Relaxed surfaces of Pr (Fm-3m)

Miller indices refer to the conventional cell with roughly a = 5.2 Å. A slab's termination, or an adsorbate's site, needn't be the most stable one. Unless it was free, the lattice is the bulk crystal's, which may come from another functional.

A (100) slab (Pr6), relaxed in r2SCAN+rVV10:
6
Lattice="3.6989 0 0 0 3.6989 0 0 0 28.6374" pbc="T T F"
Pr 0 0 7.909
Pr 1.849 1.849 10.391
Pr 0 0 13.032
Pr 1.849 1.849 15.606
Pr 0 0 18.246
Pr 1.849 1.849 20.728

A (111) slab (Pr5), relaxed in r2SCAN+rVV10:
5
Lattice="3.6989 0 0 -1.8494 3.2033 0 0 0 27.6404" pbc="T T F"
Pr 0 0 7.854
Pr 0 2.136 10.758
Pr 1.849 1.068 13.82
Pr 0 0 16.882
Pr 0 2.136 19.786

A (311) slab (Pr20), relaxed in r2SCAN+rVV10:
20
Lattice="3.6989 0 0 0 12.2677 0 0 0 31.332" pbc="T T F"
Pr 0 12.204 8.131
Pr 1.849 9.398 9.298
Pr 0 3.292 9.432
Pr 1.849 0.577 11.011
Pr 0 6.657 11.051
Pr 0 9.987 12.374
Pr 1.849 3.896 12.526
Pr 0 1.107 14.125
Pr 1.849 7.248 14.1
Pr 1.849 10.595 15.608
Pr 0 4.46 15.724
Pr 1.849 1.681 17.207
Pr 0 7.808 17.232
Pr 0 11.16 18.806
Pr 1.849 5.069 18.958
Pr 0 2.211 20.321
Pr 1.849 8.399 20.281
Pr 1.849 11.764 21.899
Pr 0 5.658 22.034
Pr 1.849 2.852 23.201

A (331) slab (Pr26), relaxed in r2SCAN+rVV10:
26
Lattice="3.6989 0 0 0 16.1229 0 0 0 31.1609" pbc="T T F"
Pr 0 15.744 8.044
Pr 1.849 2.746 8.945
Pr 0 11.04 9.121
Pr 0 6.108 10.002
Pr 1.849 13.907 10.449
Pr 0 0.84 11.363
Pr 1.849 8.962 11.514
Pr 1.849 3.939 12.331
Pr 0 11.804 12.687
Pr 0 6.774 13.692
Pr 1.849 14.804 13.875
Pr 0 1.764 14.878
Pr 1.849 9.71 15.061
Pr 1.849 4.716 16.1
Pr 0 12.662 16.283
Pr 1.849 15.745 17.286
Pr 0 7.652 17.469
Pr 0 2.622 18.474
Pr 1.849 10.487 18.83
Pr 1.849 5.464 19.647
Pr 0 13.586 19.798
Pr 1.849 0.519 20.712
Pr 0 8.318 21.159
Pr 0 3.386 22.04
Pr 1.849 11.68 22.216
Pr 0 14.805 23.117
